Relaxed structures from a DFT study of a free-standing (001) film of 6 cation layers cut from monoclinic (P21/c) ZrO2; with 3 H2O taken up on each face per 27 Å² cell

They can include metastable forms, forms that only their symmetry keeps from distorting, and reference structures, such as a clean host or a free molecule. Many lattices were held, and may come from another functional. Learned potentials proposed many of the starting structures, and made any amorphous part.

A film (12 H, 30 O and 12 Zr atoms), relaxed in r2SCAN+rVV10:
54
Lattice="5.1297 0 0 0 5.2336 0 0 0 33.9" pbc="T T F"
O 0.017 0.324 7.018
H 4.96 4.637 7.254
H 3.182 0.782 7.373
H 1.624 0.624 7.535
H 4.962 0.782 7.892
O 2.451 0.918 7.999
H 3.317 3.152 8.696
O 3.956 3.791 9.036
O 4.687 1.212 9.376
H 0.632 5.171 9.593
O 1.242 4.449 9.897
Zr 3.104 0.245 10.193
Zr 0.09 2.779 10.578
O 1.904 1.821 10.793
O 3.68 4.019 11.611
O 4.159 1.305 11.866
O 0.84 3.453 12.536
Zr 2.582 2.422 12.81
Zr 4.823 5.018 13.235
O 1.446 0.845 13.47
O 3.246 3.885 14.223
O 3.741 1.355 14.452
O 0.428 4.396 15.166
Zr 2.176 0.227 15.429
Zr 4.396 2.839 15.85
O 1.016 1.781 16.106
O 2.826 3.975 16.837
O 3.32 1.272 17.063
O 0.002 3.466 17.793
Zr 1.751 2.408 18.05
Zr 3.97 5.019 18.47
O 0.589 0.851 18.734
O 2.406 3.891 19.447
O 2.9 1.36 19.676
O 4.7 4.4 20.428
Zr 1.322 0.227 20.664
Zr 3.563 2.823 21.089
O 0.175 1.79 21.364
O 1.987 3.938 22.033
O 2.466 1.225 22.288
O 4.242 3.423 23.106
Zr 0.926 2.463 23.321
Zr 3.042 4.997 23.706
O 4.903 0.793 24.004
H 0.384 0.071 24.307
O 1.459 4.03 24.523
O 2.189 1.45 24.863
H 2.828 2.089 25.204
O 3.694 4.318 25.899
H 1.184 4.456 26.006
H 4.521 4.61 26.364
H 2.962 4.454 26.524
H 1.184 0.599 26.651
O 0.998 4.91 26.882

A film (12 H, 30 O and 12 Zr atoms), relaxed in r2SCAN+rVV10:
54
Lattice="5.1297 0 0 0 5.2336 0 0 0 34.5" pbc="T T F"
H 0.37 4.174 6.987
O 0.154 4.905 7.574
H 3.148 0.768 8.11
H 1.594 0.493 8.252
H 4.83 4.469 8.346
O 2.374 0.941 8.663
H 3.301 3.156 9.334
O 3.938 3.818 9.634
O 4.642 1.228 10.006
H 0.616 5.189 10.217
O 1.219 4.462 10.529
Zr 3.099 0.264 10.846
Zr 0.082 2.767 11.204
O 1.895 1.834 11.434
O 3.677 4.012 12.235
O 4.149 1.307 12.514
O 0.831 3.453 13.177
Zr 2.576 2.433 13.453
Zr 4.823 5.02 13.87
O 1.443 0.848 14.106
O 3.242 3.897 14.858
O 3.735 1.366 15.093
O 0.423 4.405 15.804
Zr 2.172 0.237 16.067
Zr 4.393 2.847 16.487
O 1.013 1.792 16.742
O 2.823 3.984 17.473
O 3.317 1.282 17.701
O 5.127 3.474 18.432
Zr 1.748 2.419 18.686
Zr 3.968 5.03 19.107
O 0.587 0.86 19.369
O 2.403 3.902 20.083
O 2.897 1.371 20.312
O 4.696 4.411 21.066
Zr 1.32 0.236 21.3
Zr 3.561 2.833 21.725
O 0.174 1.801 21.997
O 1.984 3.946 22.669
O 2.463 1.232 22.924
O 4.238 3.427 23.742
Zr 0.923 2.468 23.956
Zr 3.038 5.002 24.342
O 4.901 0.797 24.635
H 0.381 0.075 24.939
O 1.456 4.034 25.158
O 2.185 1.454 25.499
H 2.824 2.094 25.841
O 3.691 4.325 26.535
H 1.18 4.46 26.639
H 4.519 4.618 26.999
H 2.96 4.461 27.16
H 1.182 0.605 27.277
O 0.995 4.917 27.513

A film (12 H, 30 O and 12 Zr atoms), relaxed in r2SCAN+rVV10:
54
Lattice="5.1297 0 0 0 5.2336 0 0 0 33" pbc="T T F"
H 1.779 5.166 6.981
H 1.448 1.986 7.432
O 2.222 0.631 7.47
H 4.134 3.928 7.487
H 4.286 1.364 7.558
O 1.16 2.946 7.612
H 2.037 3.311 7.854
O 3.752 3.755 8.354
O 4.55 1.186 8.467
H 0.492 0.028 8.971
Zr 2.919 0.233 9.476
O 0.958 4.697 9.633
Zr 0.049 2.803 9.777
O 1.865 1.925 10.02
O 3.579 3.99 10.834
O 4.127 1.286 10.964
O 0.712 3.309 11.847
Zr 2.547 2.429 12.017
Zr 4.82 5.012 12.385
O 1.485 0.741 12.58
O 3.234 3.878 13.416
O 3.742 1.351 13.583
O 0.39 4.452 14.365
Zr 2.178 0.205 14.584
Zr 4.407 2.831 14.997
O 1.055 1.823 15.207
O 2.832 3.97 16.001
O 3.335 1.262 16.198
O 5.128 3.428 16.954
Zr 1.766 2.404 17.188
Zr 3.986 5.011 17.611
O 0.62 0.819 17.847
O 2.419 3.877 18.595
O 2.918 1.351 18.81
O 4.709 4.405 19.574
Zr 1.34 0.217 19.799
Zr 3.579 2.815 20.225
O 0.2 1.795 20.484
O 2.003 3.935 21.173
O 2.483 1.219 21.421
O 4.256 3.409 22.244
Zr 0.943 2.458 22.453
Zr 3.058 4.99 22.841
O 4.924 0.78 23.123
H 0.403 0.059 23.431
O 1.476 4.021 23.661
O 2.205 1.443 23.997
H 2.843 2.084 24.337
O 3.714 4.324 25.034
H 1.202 4.452 25.146
H 4.542 4.617 25.498
H 2.983 4.459 25.66
H 1.207 0.6 25.779
O 1.019 4.913 26.019
